Relaxed surfaces of VCoTiHg (P4/nmm)

Miller indices refer to the conventional cell with roughly a = 3.0 Å, c = 13.7 Å. A slab's termination, or an adsorbate's site, needn't be the most stable one. Unless it was free, the lattice is the bulk crystal's, which may come from another functional.

A (001) slab (2 Co, 2 Hg, 2 Ti and 2 V atoms, net moment 4 μB), relaxed in r2SCAN:
8
Lattice="2.8983 0 0 0 2.8983 0 0 0 26.7791" pbc="T T F"
Hg 2.174 2.174 7.412
Ti 0.725 0.725 9.555
Co 2.174 2.174 11.237
V 0.725 0.725 12.588
V 2.174 2.174 14.191
Co 0.725 0.725 15.542
Ti 2.174 2.174 17.225
Hg 0.725 0.725 19.367
